Computed properties of NaAu5Zn (I-4m2)

NaAu5Zn was built from SrAu5Zn (I-4m2; itself a constructed crystal) by replacing Sr by Na.

VASP relaxed the cell in r2SCAN, with PBE PAW potentials (Na_pv, Zn, Au), a 520 eV cutoff, Gaussian smearing of 0.1 eV. A copy was also relaxed with PBEsol (GPAW), the machine-learned potential MACE-MPA-0 and BLYP (VASP).

Computing times, on virtual CPUs of a shared Intel Xeon server
Method | k-points | One run
r2SCAN (VASP) | 8×8×8 | not given
PBEsol (GPAW) | 8×8×8 | 2.2 min on 2 CPUs
BLYP (VASP) | 8×8×8 | not given
TASK (VASP) | 8×8×8 | not given
r2SCAN+rVV10 (VASP) | 8×8×8 | not given
MACE-MPA-0 | n/a | under 1 s on 1 CPU
One run is the wall time to compute the 7-atom cell from scratch, at fixed geometry with those k-points, plus any analysis of its bands, orbitals and charges, which differs between methods.

Optical values are for the mean permittivity over polarisations, from direct transitions, broadened by 0.1 eV or more, and lack excitons, local fields and phonons. They have a k-mesh of their own (14×14×14), which can leave them a few per cent off. Free electrons have Gaussian fillings of 0.2 eV here, and an assumed damping of 0.1 eV. In tests on known metals, the reflectance of orange or red light was typically 5 points off, but up to 30 in coloured ones such as copper and gold. In tests on known crystals, the index and extinction at 193 nm were typically 0.1 off, and at times 0.6. The density of states is a broadened average over interpolated bands, and can be 20% or more from the value at the Fermi level itself. A review of the runs doubts the density of states from r2SCAN (VASP), PBEsol (GPAW), BLYP (VASP), TASK (VASP) and r2SCAN+rVV10 (VASP), as the k-mesh, or the interpolation on it, may be too coarse.

The crystal is tetragonal (I-4m2). Its primitive cell in extended XYZ format, in Å:
7
Lattice="-3.4796 3.4796 2.6578 3.4796 -3.4796 2.6578 3.4796 3.4796 -2.6578" pbc="T T T"
Zn 3.48 0 1.329
Na 0 0 0
Au 0 3.48 1.329
Au 2.082 2.082 0
Au -1.397 1.397 2.658
Au 1.397 1.397 2.658
Au 1.397 -1.397 2.658

At 0 K, MACE-MPA-0 finds no imaginary vibration in a supercell of 56 atoms.

Property | r2SCAN | PBEsol | MACE-MPA-0 | BLYP
Formation energy (eV/atom) | −0.248 | −0.197 | −0.223 | −0.324
Volume per atom (Å³) | 18.39 | 18.18 | 19.16 | 20.54
Reflectance at 589 nm (%) | 66.7 | 69.3 | n/a | n/a
Refractive index at 589 nm | 2.40 | 2.24 | n/a | n/a
Extinction coefficient at 193 nm | 1.45 | 1.42 | n/a | n/a
Bulk modulus (GPa) | n/a | n/a | 88 | n/a
Density of states at E_F (states/eV per atom) | 0.19 | 0.19 | n/a | 0.26

It has no band gap in r2SCAN, and the states at the Fermi level are mainly Au d, Au p and Au s.